Relaxed surfaces of ZnBeTe2 (I-42d)

Miller indices refer to the conventional cell with roughly a = 5.8 Å, c = 11.6 Å. A slab's termination, or an adsorbate's site, needn't be the most stable one. Unless it was free, the lattice is the bulk crystal's, which may come from another functional.

A (110) slab with CO added as an adsorbate (Be6COTe12Zn6), relaxed in r2SCAN with the first 12 atoms held:
26
Lattice="7.1805 0 0 -2.3347 6.7903 0 0 0 24.9051" pbc="T T F"
Te 2.526 6.03 5.701
Te -0.107 2.479 5.938
Be 6.894 0.165 6.502
Zn 2.154 3.604 6.49
Be -1.099 3.346 8.008
Te -1.128 5.817 7.968
Zn 1.363 6.724 7.963
Te 3.756 2.563 8.231
Te 0.148 2.599 10.031
Be 2.495 3.341 10.205
Te 2.447 5.807 10.222
Zn -2.263 6.752 10.185
Te 3.614 2.412 12.183
Zn -1.096 3.356 12.22
Be 1.327 6.736 12.201
Te -1.02 5.993 12.374
Te 2.589 5.959 14.175
Te 0.039 2.42 14.437
Zn 2.529 3.329 14.441
Be -2.265 6.739 14.398
Zn 3.321 0.207 15.918
Be 5.727 3.56 15.902
Te -1.275 5.872 16.47
Te 3.693 2.634 16.702
O 2.577 4.312 20.585
C 2.599 3.191 20.691
